Relaxed structures: F-43m ZnS(110) on F-43m BeSe(110)

1 cell of ZnS(110) on 1 of BeSe(110), with [1-10] along [1-10]; the film is strained by −4.0% and −4.0% in the plane and +3.4% along its normal. The learned potential PET-MAD placed the film on the substrate, for up to three pairs of terminations. DFT then relaxed up to 6 Å on each side of the interface, with the rest of the substrate held and the rest of the film rigid, and the same atoms of each slab alone.

The interface (10 Be, 10 S, 10 Se and 10 Zn atoms), relaxed in r2SCAN+rVV10:
40
Lattice="3.6455 0 0 0 5.1555 0 0 0 50.4" pbc="T T F"
Se 0.002 1.208 7.13
Be 1.825 2.209 7.678
Be 0.003 0.011 9.008
Se 1.824 3.871 9.071
Se 0.001 1.28 10.878
Be 1.824 2.573 10.9
Be 0 0 12.699
Se 1.823 3.867 12.699
Se 0 1.289 14.522
Be 1.823 2.578 14.522
Be 0 0 16.345
Se 1.823 3.867 16.345
Se 0 1.289 18.167
Be 1.823 2.578 18.167
Be 3.642 0.002 19.985
Se 1.819 3.871 19.969
Se 3.641 1.294 21.806
Be 1.818 2.575 21.767
Se 1.817 3.885 23.545
Be 3.64 5.145 23.627
S 3.641 1.054 25.415
Zn 1.818 2.437 25.463
S 1.817 3.629 27.426
Zn 3.64 4.995 27.387
S 3.64 1.047 29.354
Zn 1.818 2.411 29.375
S 1.817 3.631 31.321
Zn 3.64 4.997 31.322
S 3.64 1.054 33.285
Zn 1.818 2.419 33.285
S 1.817 3.631 35.248
Zn 3.64 4.997 35.249
S 3.64 1.054 37.212
Zn 1.818 2.419 37.212
Zn 3.639 4.981 39.14
S 1.816 3.607 39.2
S 3.638 1.063 41.089
Zn 1.816 2.442 41.236
Zn 3.634 4.62 42.665
S 1.812 3.515 43.269

The strained slab of F-43m ZnS(110) alone (10 S and 10 Zn atoms), relaxed in r2SCAN+rVV10:
20
Lattice="3.6455 0 0 0 5.1555 0 0 0 32" pbc="T T F"
S 3.636 0.93 6.982
Zn 1.813 2.045 7.588
Zn 3.638 5.019 9.024
S 1.815 3.637 9.173
S 3.639 1.025 11.065
Zn 1.816 2.401 11.124
S 1.817 3.631 13.056
Zn 3.64 4.997 13.056
S 3.64 1.054 15.019
Zn 1.818 2.419 15.02
S 1.817 3.631 16.983
Zn 3.64 4.997 16.983
S 3.64 1.054 18.946
Zn 1.818 2.419 18.947
S 1.816 3.607 20.935
Zn 3.639 4.981 20.874
S 3.638 1.063 22.823
Zn 1.816 2.442 22.97
Zn 3.634 4.62 24.399
S 1.812 3.515 25.004
